Relaxed structures from a DFT study of an ordered monolayer of the thiol C18H38S (R-SH → RS* + ½ H2, R = octadecyl) on bare Ag(111)

They can include metastable forms, forms that only their symmetry keeps from distorting, and reference structures, such as a clean host or a free molecule. Many lattices were held, and may come from another functional. Learned potentials proposed many of the starting structures, and made any amorphous part.

A free molecule (18 C, 38 H and 1 S atoms), relaxed in rev-vdW-DF2:
57
pbc="F F F"
S -0.541 0.16 -12.174
C 0.419 0.028 -10.626
C -0.421 0.096 -9.355
C 0.431 0.032 -8.085
C -0.401 0.093 -6.803
C 0.439 0.026 -5.529
C -0.394 0.085 -4.248
C 0.444 0.013 -2.972
C -0.39 0.066 -1.692
C 0.446 -0.005 -0.415
C -0.388 0.048 0.865
C 0.449 -0.025 2.141
C -0.384 0.029 3.421
C 0.455 -0.045 4.697
C -0.378 0.01 5.978
C 0.462 -0.063 7.253
C -0.369 -0.006 8.535
C 0.47 -0.082 9.812
C -0.373 -0.018 11.085
H -1.276 -0.96 -11.995
H 1.025 -0.891 -10.653
H 1.12 0.878 -10.671
H -1.147 -0.739 -9.354
H -1.019 1.024 -9.364
H 1.03 -0.898 -8.088
H 1.158 0.866 -8.089
H -1.132 -0.739 -6.803
H -0.999 1.024 -6.8
H 1.17 0.858 -5.529
H 1.037 -0.905 -5.533
H -0.989 1.018 -4.243
H -1.126 -0.744 -4.252
H 1.042 -0.918 -2.98
H 1.174 0.845 -2.967
H -0.99 0.997 -1.685
H -1.12 -0.766 -1.698
H 1.176 0.827 -0.41
H 1.045 -0.936 -0.422
H -1.119 -0.784 0.859
H -0.985 0.979 0.873
H 1.181 0.805 2.146
H 1.046 -0.958 2.133
H -1.116 -0.801 3.416
H -0.98 0.961 3.43
H 1.052 -0.977 4.688
H 1.186 0.786 4.701
H -0.975 0.941 5.986
H -1.109 -0.821 5.974
H 1.057 -0.995 7.245
H 1.195 0.767 7.256
H -0.964 0.927 8.546
H -1.104 -0.834 8.532
H 1.206 0.742 9.811
H 1.059 -1.018 9.802
H -1.094 -0.85 11.125
H 0.253 -0.075 11.99
H -0.947 0.921 11.132

A free molecule (18 C, 38 H and 1 S atoms), relaxed in rev-vdW-DF2:
57
pbc="F F F"
S 0.74 0.007 -12.069
C -0.36 0.001 -10.604
C 0.494 0.007 -9.34
C -0.356 0.002 -8.068
C 0.48 0.006 -6.787
C -0.365 0.003 -5.514
C 0.465 0.002 -4.23
C -0.383 -0.003 -2.959
C 0.443 -0.006 -1.673
C -0.408 -0.003 -0.403
C 0.417 -0.006 0.884
C -0.434 -0.003 2.153
C 0.39 -0.001 3.44
C -0.461 0.001 4.71
C 0.363 0.001 5.997
C -0.489 0.001 7.266
C 0.335 0 8.554
C -0.517 -0.002 9.823
C 0.319 -0.003 11.103
H -0.233 0 -13.007
H -1.008 0.891 -10.633
H -0.996 -0.897 -10.632
H 1.16 -0.874 -9.344
H 1.149 0.898 -9.344
H -1.015 -0.887 -8.071
H -1.025 0.883 -8.07
H 1.142 0.892 -6.786
H 1.149 -0.875 -6.785
H -1.03 -0.882 -5.519
H -1.032 0.887 -5.516
H 1.132 -0.881 -4.228
H 1.129 0.887 -4.224
H -1.049 -0.886 -2.968
H -1.05 0.88 -2.962
H 1.112 0.876 -1.666
H 1.106 -0.892 -1.666
H -1.077 -0.885 -0.41
H -1.071 0.883 -0.41
H 1.086 0.876 0.89
H 1.081 -0.891 0.891
H -1.101 -0.886 2.148
H -1.099 0.882 2.145
H 1.056 -0.885 3.449
H 1.057 0.883 3.446
H -1.126 0.885 4.702
H -1.129 -0.882 4.704
H 1.029 -0.883 6.005
H 1.028 0.886 6.005
H -1.154 -0.883 7.258
H -1.155 0.885 7.259
H 1.002 -0.883 8.561
H 1.001 0.885 8.563
H -1.181 -0.886 9.812
H -1.182 0.88 9.814
H 0.968 -0.891 11.151
H -0.315 -0.001 12.003
H 0.97 0.885 11.15

A slab (20 Ag, 36 C, 74 H and 2 S atoms), relaxed in rev-vdW-DF2 with the first 10 atoms held:
132
Lattice="-7.2064 2.4964 0 0 -4.9927 0 0 0 48" pbc="T T F"
Ag -2.882 -3.328 1
Ag 0 -3.328 1
Ag -4.324 -0.832 1
Ag -1.441 -0.832 1
Ag -5.765 1.664 1
Ag -1.441 -4.161 3.354
Ag -5.765 -1.664 3.354
Ag -2.883 -1.664 3.354
Ag 0 -1.664 3.354
Ag -4.324 0.832 3.354
Ag -4.329 -2.533 5.703
Ag -1.466 -2.527 5.723
Ag -0.026 -0.055 5.704
Ag -5.774 -0.05 5.714
Ag -2.885 -0.007 5.763
Ag -0.09 -3.377 8.012
Ag -5.768 1.524 8.022
Ag -4.26 -0.863 8.057
Ag -1.438 -0.856 8.119
Ag -2.933 -3.361 8.2
S -5.869 -1.834 9.877
S -1.844 -2.126 10.248
H -3.673 -0.668 10.977
H -2.075 0.082 11.211
C -2.646 -0.855 11.33
H -6.856 1.537 11.371
C -6.078 -2.683 11.504
H -5.116 -3.186 11.713
H -0.208 -3.706 12.328
H -5.705 -0.823 12.525
C -6.432 -1.656 12.571
C -2.634 -1.32 12.784
H -3.33 -2.17 12.91
H -1.629 -1.708 13.036
H -3.984 0.224 13.504
H -2.271 0.634 13.635
C -2.992 -0.196 13.761
C -6.445 -2.222 13.993
H -7.19 1.957 14.075
H -5.462 -2.681 14.219
H -0.53 -3.181 14.796
H -6.015 -0.311 14.902
C -6.748 -1.132 15.022
C -2.991 -0.652 15.221
H -3.733 -1.462 15.357
H -2.007 -1.101 15.461
H -4.269 0.924 15.979
H -2.543 -3.704 16.068
C -3.282 0.477 16.211
C -6.732 -1.608 16.473
H -0.27 0.081 16.611
H -5.747 -2.062 16.701
H -0.789 -2.523 17.236
H -6.268 0.329 17.315
C -7.01 -0.479 17.465
C -3.263 0.026 17.672
H -4.009 -0.779 17.82
H -2.279 -0.431 17.9
H -4.519 -3.38 18.436
H -2.79 -3.028 18.51
C -3.533 1.159 18.662
C -6.987 -0.921 18.927
H -0.528 -4.22 19.083
H -6.003 -1.376 19.157
H -1.032 -1.818 19.674
H -6.508 1.024 19.745
C -0.049 -2.274 19.905
C -3.507 0.712 20.123
H -4.252 -0.091 20.277
H -2.522 0.256 20.348
H -4.757 -2.688 20.886
H -3.026 -2.341 20.956
C -3.772 -3.144 21.111
C -0.025 -2.705 21.37
H -0.773 -3.505 21.532
H -6.248 -0.666 21.601
H -1.271 -1.1 22.114
H -6.745 1.737 22.185
C -0.288 -1.558 22.345
C -3.745 -3.589 22.573
H -4.491 0.601 22.728
H -2.76 0.947 22.798
H -4.993 -1.993 23.334
H -3.261 -1.649 23.406
C -4.009 -2.451 23.56
C -0.266 -1.992 23.81
H -1.015 -2.792 23.968
H -6.489 0.045 24.039
H -6.985 -2.546 24.635
H -1.511 -0.391 24.564
C -0.528 -0.85 24.791
C -3.984 -2.897 25.021
H -3.001 -3.356 25.247
H -4.732 1.294 25.174
H -5.232 -1.302 25.784
H -3.5 -0.959 25.858
C -4.249 -1.761 26.01
C -0.503 -1.295 26.253
H -1.252 -2.096 26.405
H -6.727 0.742 26.477
H -1.752 0.297 27.023
H -0.02 -4.35 27.091
C -0.766 -0.161 27.243
C -4.224 -2.211 27.47
H -4.971 -3.015 27.619
H -3.24 -2.668 27.696
H -5.479 -0.624 28.238
H -3.75 -0.272 28.307
C -4.492 -1.078 28.46
C -0.735 -0.618 28.701
H -1.476 -1.428 28.847
H -6.954 1.425 28.919
H -1.997 -4.041 29.491
H -0.27 -3.678 29.562
C -1.007 -4.491 29.705
C -4.46 -1.526 29.921
H -5.199 -2.336 30.075
H -3.471 -1.974 30.143
H -5.733 0.035 30.701
H -4.013 0.426 30.731
C -4.734 -0.393 30.91
C -0.972 0.027 31.158
H -1.69 -0.804 31.283
H -7.181 2.095 31.374
H -2.294 -3.444 31.993
H -0.567 -3.026 32.075
C -1.285 -3.857 32.163
C -4.658 -0.836 32.371
H -5.383 -1.64 32.581
H -3.655 -1.221 32.617
H -4.873 -0.003 33.06
H -1.247 -4.226 33.201

A slab (20 Ag, 36 C, 74 H and 2 S atoms), relaxed in rev-vdW-DF2 with the first 10 atoms held:
132
Lattice="-7.2064 2.4964 0 0 -4.9927 0 0 0 48" pbc="T T F"
Ag -2.882 -3.328 1
Ag 0 -3.328 1
Ag -4.324 -0.832 1
Ag -1.441 -0.832 1
Ag -5.765 1.664 1
Ag -1.441 -4.161 3.354
Ag -5.765 -1.664 3.354
Ag -2.883 -1.664 3.354
Ag 0 -1.664 3.354
Ag -4.324 0.832 3.354
Ag -4.307 -2.517 5.745
Ag -0.015 -0.053 5.675
Ag -5.766 -0.042 5.693
Ag -2.891 -0.028 5.731
Ag -1.466 -2.531 5.758
Ag -7.192 -0.886 7.999
Ag -5.745 1.605 7.997
Ag -4.329 -0.896 8.124
Ag -1.476 -0.9 8.098
Ag -2.863 -3.385 8.209
S -0.036 -4.959 10.006
S -4.109 0.458 10.254
H -0.489 -2.615 10.594
C -0.613 -3.579 11.11
H -2.393 -1.084 11.066
H -1.692 -3.747 11.26
H -4.038 -1.741 11.251
C -3.418 -0.838 11.392
H -6.031 -0.679 12.218
C -7.039 -1.078 12.412
H -6.139 1.959 12.689
C -3.433 -0.402 12.861
H -0.671 -0.504 12.969
H -2.678 0.386 13.036
H -0.326 -2.839 13.076
C -6.948 -2.424 13.133
H -4.407 0.053 13.116
H -2.235 -2.1 13.485
H -3.972 -2.35 13.626
C -3.175 -1.599 13.787
C -6.731 -2.25 14.633
H -5.847 -1.611 14.815
H -0.384 -4.185 15.05
H -0.22 -1.733 15.143
H -5.67 0.904 15.054
C -3.099 -1.25 15.276
C -6.582 1.432 15.395
H -2.265 -0.545 15.454
H -4.017 -0.709 15.577
H -3.752 -3.2 15.938
H -2.001 -3.018 15.868
C -2.931 -2.491 16.157
C -6.537 1.632 16.906
H -5.7 -2.687 17.169
H -0.249 -0.331 17.224
H -0.035 -2.844 17.409
H -5.485 -0.191 17.398
C -2.901 -2.215 17.663
C -6.416 0.332 17.692
H -2.065 -1.532 17.903
H -3.822 -1.674 17.956
H -1.852 -4.026 18.212
H -3.608 0.815 18.227
C -2.781 -3.493 18.495
C -6.428 0.544 19.204
H -0.151 -1.419 19.489
H -5.599 1.219 19.49
H -7.153 -1.429 19.709
H -5.396 -1.284 19.714
C -2.788 -3.265 20.008
C -6.326 -0.753 19.998
H -3.714 -2.728 20.295
H -1.956 -2.593 20.288
H -3.522 -0.24 20.525
H -1.764 -0.107 20.53
C -2.691 0.43 20.813
C -6.347 -0.541 21.51
H -0.067 -2.499 21.792
H -5.515 0.129 21.802
H -7.085 -2.51 22.009
H -5.328 -2.377 22.017
C -6.255 -1.842 22.302
C -2.709 0.638 22.328
H -1.876 -3.687 22.62
H -3.634 1.176 22.614
H -3.454 -1.33 22.829
H -1.696 -1.205 22.839
C -2.62 -0.665 23.123
C -6.277 -1.637 23.816
H -7.201 -1.096 24.099
H -5.442 -0.973 24.111
H -7.025 1.386 24.299
H -5.267 1.512 24.312
C -2.641 -0.462 24.639
C -6.192 2.049 24.6
H -3.564 0.082 24.923
H -1.806 0.2 24.934
H -3.401 -2.425 25.135
H -1.642 -2.313 25.15
C -2.564 -1.766 25.431
C -6.216 -2.753 26.115
H -7.139 -2.212 26.403
H -5.379 -2.096 26.419
H -6.971 0.267 26.571
H -5.213 0.387 26.589
C -2.588 -1.563 26.947
C -6.137 0.923 26.883
H -3.509 -1.016 27.228
H -1.751 -0.904 27.244
H -3.35 -3.527 27.433
H -1.592 -3.412 27.462
C -2.516 -2.867 27.739
C -6.162 1.085 28.403
H -7.084 1.623 28.701
H -5.323 1.73 28.723
H -6.93 -0.889 28.815
H -5.174 -0.781 28.84
C -6.094 -0.248 29.144
C -2.553 -2.672 29.255
H -3.491 -2.155 29.538
H -1.736 -1.992 29.561
H -3.248 0.328 29.708
H -1.497 0.51 29.787
C -2.449 -3.979 30.041
C -6.122 -0.1 30.664
H -7.032 0.427 30.993
H -5.258 0.481 31.023
H -6.101 -1.08 31.169
C -2.534 -3.78 31.554
H -3.476 -3.28 31.836
H -1.706 -3.152 31.921
H -2.491 0.252 32.093

A slab (20 Ag, 36 C, 74 H and 2 S atoms), relaxed in rev-vdW-DF2 with the first 10 atoms held:
132
Lattice="-7.2064 2.4964 0 0 -4.9927 0 0 0 48" pbc="T T F"
Ag -2.882 -3.328 1
Ag 0 -3.328 1
Ag -4.324 -0.832 1
Ag -1.441 -0.832 1
Ag -5.765 1.664 1
Ag -1.441 -4.161 3.354
Ag -5.765 -1.664 3.354
Ag -2.883 -1.664 3.354
Ag 0 -1.664 3.354
Ag -4.324 0.832 3.354
Ag -4.344 -2.525 5.71
Ag -1.455 -2.545 5.696
Ag -5.753 -0.03 5.74
Ag -2.903 -0.05 5.745
Ag -0.006 -0.042 5.705
Ag -2.955 -3.411 8.033
Ag -7.163 -0.903 8.02
Ag -1.45 -0.837 8.044
Ag -5.777 1.568 8.108
Ag -4.292 -0.91 8.203
S -1.371 -2.467 9.914
S -5.399 -2.139 10.231
H -3.57 -3.577 10.991
H -5.168 0.661 11.224
C -4.6 -3.391 11.336
H -0.389 -0.794 11.363
C -1.163 -1.568 11.514
H -2.126 -1.065 11.715
H -7.016 -0.509 12.37
H -1.514 -3.418 12.558
C -0.801 -2.572 12.6
C -4.621 -2.909 12.785
H -3.932 -2.053 12.904
H -5.631 -2.526 13.031
H -3.26 0.559 13.525
H -4.97 0.134 13.654
C -4.257 0.972 13.775
C -0.809 -1.993 14.017
H -0.073 -1.171 14.101
H -1.799 -1.542 14.229
H -6.72 -1.024 14.833
H -1.234 -3.901 14.934
C -0.505 -3.076 15.053
C -4.267 1.438 15.233
H -3.532 -2.738 15.366
H -5.256 -3.113 15.466
H -2.982 -0.128 16
H -4.708 -0.499 16.09
C -3.972 0.316 16.23
C -0.528 -2.594 16.502
H -6.992 0.712 16.639
H -1.515 -2.142 16.725
H -0.991 -4.529 17.349
H -6.469 -1.676 17.268
C -0.249 -3.72 17.497
C -3.994 0.773 17.689
H -3.25 -3.413 17.835
H -4.98 1.228 17.914
H -4.468 -1.163 18.533
H -2.737 -0.814 18.456
C -3.722 -0.358 18.682
C -0.27 -3.277 18.959
H -6.73 0.022 19.114
H -1.254 -2.823 19.191
H -6.222 -2.381 19.699
H -0.746 -0.231 19.774
C -7.205 -1.926 19.934
C -3.746 0.089 20.144
H -3 0.892 20.297
H -4.731 0.545 20.371
H -2.495 -1.506 20.9
H -4.225 -1.852 20.972
C -3.479 -1.05 21.128
C -0.02 -3.996 21.401
H -1.004 -3.542 21.636
H -6.479 -0.7 21.563
H -5.972 1.891 22.137
H -0.497 -0.956 22.204
C -6.958 2.342 22.37
C -3.503 -0.613 22.593
H -4.487 -0.156 22.822
H -2.756 0.188 22.75
H -2.254 -2.213 23.343
H -3.985 -2.557 23.412
C -3.238 -1.756 23.572
C -6.985 -2.226 23.837
H -6.241 -1.423 24.002
H -0.764 -4.272 24.069
H -0.253 -1.682 24.645
H -5.729 1.168 24.58
C -6.716 1.618 24.809
C -3.263 -1.322 25.037
H -2.517 -0.519 25.196
H -4.247 -0.867 25.267
H -2.009 -2.918 25.79
H -3.739 -3.268 25.857
C -2.995 -2.464 26.017
C -6.747 2.05 26.275
H -6.006 -2.136 26.436
H -0.528 0.003 26.502
H -5.485 0.464 27.035
H -0.007 -2.395 27.098
C -6.475 0.91 27.257
C -3.024 -2.027 27.481
H -2.282 -1.221 27.638
H -4.011 -1.577 27.709
H -1.76 -3.611 28.241
H -3.488 1.018 28.303
C -2.75 -3.166 28.464
C -6.512 1.357 28.718
H -5.78 -2.819 28.869
H -0.298 -0.698 28.938
H -5.234 -0.205 29.5
H -6.958 -0.586 29.566
C -6.229 0.234 29.715
C -2.789 -2.727 29.928
H -2.059 -1.91 30.086
H -3.783 -2.292 30.152
H -1.499 -4.28 30.697
H -3.215 0.306 30.731
C -2.501 -3.862 30.911
C -6.273 0.699 31.171
H -5.564 1.537 31.303
H -0.068 -1.381 31.388
H -4.936 -0.811 32.004
H -6.658 -1.25 32.076
C -5.95 -0.411 32.171
C -2.575 -3.426 32.374
H -3.581 -3.053 32.626
H -1.859 -2.615 32.583
H -2.347 0.734 33.058
H -5.997 -0.047 33.21

A slab (12 Ag, 18 C, 37 H and 1 S atoms), relaxed in rev-vdW-DF2 with the first 6 atoms held:
68
Lattice="-4.3238 2.4964 0 0 -4.9927 0 0 0 48" pbc="T T F"
Ag 0 -3.328 1
Ag -1.441 -0.832 1
Ag -2.882 1.664 1
Ag -2.883 -1.664 3.354
Ag 0 -1.664 3.354
Ag -1.441 0.832 3.354
Ag -4.313 -2.491 5.716
Ag -2.893 0.025 5.742
Ag -1.423 -2.522 5.752
Ag -1.443 -0.829 7.995
Ag -0.002 -3.303 8.158
Ag -2.871 1.635 8.156
S -3.713 -2.136 10.213
H -1.327 -1.666 10.454
C -2.216 -1.499 11.086
H -2.335 -0.411 11.223
H -2.029 -3.313 12.238
C -2.031 -2.221 12.417
H -4.203 0.442 12.429
H -2.892 -2.011 13.079
C -0.724 -1.823 13.105
H -0.699 -0.726 13.251
H -0.562 -3.622 14.296
C -0.518 -2.525 14.447
H -2.683 0.086 14.442
H -1.359 -2.282 15.126
C -3.521 0.335 15.121
H -3.474 1.433 15.264
H -3.359 -1.456 16.327
H -1.148 -0.244 16.447
C -3.308 -0.358 16.466
H -4.144 -0.105 17.147
C -1.983 0.008 17.13
H -1.934 1.107 17.265
H -1.81 -1.775 18.346
C -1.762 -0.676 18.478
H -3.925 1.938 18.454
C -0.435 -0.304 19.137
H -2.595 -0.421 19.161
H -0.389 -4.197 19.269
H -0.267 -2.086 20.354
H -2.377 -3.374 20.459
C -0.214 -0.987 20.485
C -3.209 -3.119 21.144
H -1.046 -0.728 21.169
H -3.158 -2.02 21.281
H -3.043 0.088 22.355
H -0.827 -3.707 22.467
C -2.989 1.186 22.49
C -1.659 -3.443 23.148
H -3.82 1.444 23.175
H -1.604 -2.344 23.276
H -1.495 -0.227 24.374
C -1.445 -4.121 24.502
H -3.608 -1.522 24.493
C -0.122 -3.745 25.164
H -2.283 1.133 25.178
H -0.069 -2.644 25.274
H -4.284 1.991 26.429
C -4.235 -1.899 26.532
H -2.076 -1.802 26.52
H -0.745 -4.118 27.204
C -2.91 -1.511 27.186
H -2.859 -0.409 27.266
H -2.741 -3.235 28.513
C -2.713 -2.134 28.566
H -1.746 -1.844 29.007
H -3.508 -1.816 29.261

A slab (12 Ag, 18 C, 37 H and 1 S atoms), relaxed in rev-vdW-DF2 with the first 6 atoms held:
68
Lattice="-4.3238 2.4964 0 0 -4.9927 0 0 0 48" pbc="T T F"
Ag 0 -3.328 1
Ag -1.441 -0.832 1
Ag -2.882 1.664 1
Ag -2.883 -1.664 3.354
Ag 0 -1.664 3.354
Ag -1.441 0.832 3.354
Ag -4.314 -2.491 5.713
Ag -1.426 -2.519 5.739
Ag -2.897 0.028 5.754
Ag -1.435 -0.843 7.992
Ag -0.022 -3.316 8.147
Ag -2.858 1.649 8.159
S -3.706 -2.15 10.218
H -2.205 -0.23 10.367
C -2.502 -1.028 11.067
H -1.599 -1.612 11.312
H -4.227 -0.267 12.1
C -3.153 -0.415 12.311
H -2.73 0.599 12.458
H -3.064 -2.312 13.37
C -2.96 -1.233 13.594
H -0.787 -1.194 13.556
H -3.765 -0.995 14.311
C -1.61 -0.957 14.257
H -1.531 0.133 14.448
H -1.433 -2.798 15.389
C -1.399 -1.706 15.572
H -3.563 0.945 15.577
H -2.243 -1.492 16.256
C -0.084 -1.344 16.261
H -0.059 -0.251 16.441
H -4.218 -0.674 17.407
C -4.185 0.419 17.583
H -2.026 0.558 17.574
H -0.701 -1.861 18.271
C -2.866 0.782 18.26
H -2.83 -3.116 18.427
H -2.683 -1.033 19.423
C -2.644 0.061 19.588
H -0.484 0.192 19.579
H -3.482 0.289 20.275
C -1.323 0.423 20.263
H -1.284 -3.474 20.425
H -1.146 -1.388 21.435
H -3.269 -2.662 21.594
C -1.106 -0.292 21.595
C -4.111 -2.427 22.274
H -1.945 -0.06 22.278
H -4.07 -1.331 22.431
H -3.943 0.759 23.452
H -1.74 -3.018 23.622
C -3.901 1.854 23.609
C -2.586 -2.778 24.295
H -0.42 -0.406 24.287
H -2.543 -1.681 24.449
H -2.431 0.412 25.479
C -2.389 -3.485 25.635
H -0.228 -3.372 25.674
C -1.081 -3.124 26.334
H -3.24 1.747 26.301
H -1.035 -2.027 26.48
H -0.941 0.077 27.532
C -0.901 -3.821 27.683
H -3.049 -1.197 27.758
H -1.759 -3.575 28.335
C -3.922 -0.948 28.383
H -3.882 0.135 28.587
H -3.808 -1.475 29.343

A slab (12 Ag, 18 C, 37 H and 1 S atoms), relaxed in rev-vdW-DF2 with the first 6 atoms held:
68
Lattice="-4.3238 2.4964 0 0 -4.9927 0 0 0 48" pbc="T T F"
Ag 0 -3.328 1
Ag -1.441 -0.832 1
Ag -2.882 1.664 1
Ag -2.883 -1.664 3.354
Ag 0 -1.664 3.354
Ag -1.441 0.832 3.354
Ag -1.446 -2.512 5.706
Ag -2.917 0.004 5.749
Ag -4.301 -2.491 5.752
Ag -1.452 -0.842 7.98
Ag -4.317 -0.823 8.158
Ag -2.912 1.67 8.153
S -1.461 -3.319 10.237
H -0.695 -1.025 10.514
H -2.483 -1.152 10.614
C -1.533 -1.609 10.936
H -3.601 0.856 12.407
C -1.437 -1.578 12.455
H -1.599 -0.521 12.739
H -2.273 -2.15 12.902
H -0.016 -3.143 12.98
C -0.099 -2.04 13.035
H -0.004 -0.455 14.49
C -4.245 0.937 14.477
H -2.084 0.863 14.482
H -0.762 -1.928 15.097
C -2.923 0.538 15.128
H -2.85 -0.566 15.186
H -2.81 -2.748 16.448
H -0.579 -3.944 16.513
C -2.74 1.141 16.52
H -3.58 0.831 17.172
C -1.416 0.766 17.181
H -1.355 -0.336 17.286
H -1.27 -2.472 18.436
C -1.213 -3.573 18.547
H -3.376 -1.181 18.533
C -4.212 -1.448 19.209
H -2.05 1.143 19.217
H -4.158 -2.548 19.33
H -4.053 0.324 20.44
H -1.84 -0.885 20.548
C -4 -0.776 20.564
H -0.513 -3.537 21.24
C -2.676 -1.146 21.226
H -2.624 -2.245 21.354
H -2.514 0.631 22.45
H -0.3 -0.574 22.564
C -2.461 -0.469 22.578
C -1.137 -0.838 23.24
H -3.297 -0.731 23.256
H -1.084 -1.938 23.365
H -0.977 -4.058 24.47
H -3.089 -2.758 24.596
C -0.927 -0.165 24.595
H -1.766 -0.428 25.267
C -3.929 1.957 25.262
H -3.875 0.856 25.369
H -3.778 -1.284 26.529
H -1.568 -2.48 26.638
C -3.728 -2.387 26.631
C -2.407 -2.773 27.296
H -0.243 -0.171 27.297
H -2.354 1.117 27.377
H -2.252 -1.045 28.62
C -2.225 -2.147 28.677
H -1.264 -2.436 29.132
H -3.03 -2.461 29.362

A slab (28 Ag, 36 C, 74 H and 2 S atoms), relaxed in rev-vdW-DF2 with the first 14 atoms held:
140
Lattice="-10.089 -2.4964 0 0 -4.9927 0 0 0 48" pbc="T T F"
Ag -7.206 -5.825 1
Ag -4.324 -5.825 1
Ag -8.648 -3.328 1
Ag -5.765 -3.328 1
Ag -2.882 -3.328 1
Ag 0 -3.328 1
Ag -1.441 -0.832 1
Ag -8.648 -6.657 3.354
Ag -7.206 -4.161 3.354
Ag -4.324 -4.161 3.354
Ag -1.441 -4.161 3.354
Ag -5.765 -1.664 3.354
Ag -2.883 -1.664 3.354
Ag 0 -1.664 3.354
Ag -8.673 -4.992 5.713
Ag -5.784 -5.011 5.715
Ag -2.925 -5.012 5.717
Ag -0.012 -4.985 5.725
Ag -4.36 -2.494 5.725
Ag -1.454 -2.513 5.702
Ag -7.238 -2.542 5.77
Ag -7.236 -5.868 8.033
Ag -2.859 -3.299 8.027
Ag -1.489 -0.82 8.039
Ag -4.373 -5.912 8.127
Ag -5.823 -3.369 8.119
Ag -0.045 -3.356 8.098
Ag -8.703 -3.312 8.163
S -4.398 -4.286 10.052
S -9.236 -4.767 10.182
H -1.378 -5.112 10.808
H -1.496 -2.605 10.759
H -6.739 -2.605 10.942
H -6.51 -5.079 10.972
C -0.645 -2.11 11.257
C -5.697 -4.443 11.356
C -1.02 -0.697 11.684
C -6.227 -3.088 11.798
H -0.389 -2.713 12.145
H -5.379 -2.43 12.07
H -0.126 -0.169 12.064
H -5.211 -4.97 12.194
H -3 -1.27 12.343
H -8.229 -6.343 12.62
H -2.975 -3.779 12.553
H -8.041 -3.864 12.668
C -2.11 -0.76 12.764
C -7.197 -3.218 12.972
C -2.529 -4.404 13.349
C -7.732 -6.867 13.461
H -1.752 -1.409 13.588
H -1.631 -3.861 13.701
H -6.885 -6.22 13.761
H -6.696 -3.739 13.811
H -4.38 -5.155 14.197
H -9.56 -2.645 14.328
H -4.497 -2.636 14.267
H -9.705 -5.111 14.361
C -3.51 -4.547 14.515
C -8.7 -7.01 14.634
C -4.009 -3.215 15.075
C -9.212 -5.679 15.176
H -3.029 -5.127 15.327
H -3.143 -2.605 15.399
H -8.353 -5.056 15.493
H -8.203 -2.574 15.453
H -5.838 -4.004 15.927
H -0.954 -3.965 16.024
H -6.002 -1.485 15.983
H -1.098 -1.444 16.088
C -4.982 -3.376 16.244
C -0.094 -3.344 16.343
C -5.507 -2.051 16.797
C -0.607 -2.018 16.9
H -4.487 -3.941 17.059
H -4.654 -1.426 17.122
H -9.689 -6.41 17.154
H -9.838 -3.895 17.225
H -7.338 -2.849 17.633
H -7.502 -5.323 17.713
H -2.443 -2.803 17.732
H -2.576 -5.276 17.828
C -6.484 -2.224 17.96
C -1.582 -2.19 18.062
C -7.01 -5.897 18.523
C -2.091 -0.869 18.634
H -5.991 -2.795 18.772
H -6.158 -5.274 18.857
H -1.093 -2.772 18.867
H -1.23 -5.251 18.97
H -8.843 -6.705 19.346
H -9.009 -4.185 19.45
H -3.935 -1.655 19.449
H -4.059 -4.13 19.578
C -7.991 -6.081 19.681
C -3.072 -1.051 19.79
C -8.521 -4.768 20.255
C -3.577 -4.728 20.377
H -7.5 -6.66 20.489
H -7.67 -4.148 20.6
H -2.588 -1.646 20.59
H -2.715 -4.124 20.724
H -0.269 -3.087 21.062
H -5.423 -5.523 21.178
H -0.432 -0.569 21.198
H -5.55 -3.008 21.337
C -9.506 -4.966 21.408
C -4.562 -4.923 21.53
C -10.034 -3.658 21.997
C -5.07 -3.614 22.131
H -9.017 -5.555 22.209
H -4.08 -5.527 22.322
H -9.182 -3.044 22.348
H -4.21 -3.013 22.486
H -1.788 -1.975 22.79
H -6.915 -4.424 22.918
H -1.928 -4.452 22.976
H -7.057 -1.912 23.087
C -0.93 -1.372 23.147
C -6.059 -3.821 23.278
C -1.444 -5.064 23.761
C -6.578 -2.517 23.881
H -0.447 -1.982 23.936
H -0.585 -4.467 24.123
H -5.578 -4.425 24.071
H -5.723 -1.913 24.243
H -3.288 -0.878 24.549
H -8.417 -3.339 24.663
H -8.586 -5.801 24.839
H -3.411 -3.342 24.784
C -2.425 -5.283 24.913
C -7.569 -2.728 25.025
C -2.918 -3.979 25.536
C -8.092 -6.412 25.613
H -1.942 -0.913 25.688
H -7.085 -3.325 25.819
H -7.27 -5.809 26.03
H -2.079 -3.401 25.956
H -3.64 -4.161 26.348
H -8.823 -6.589 26.418
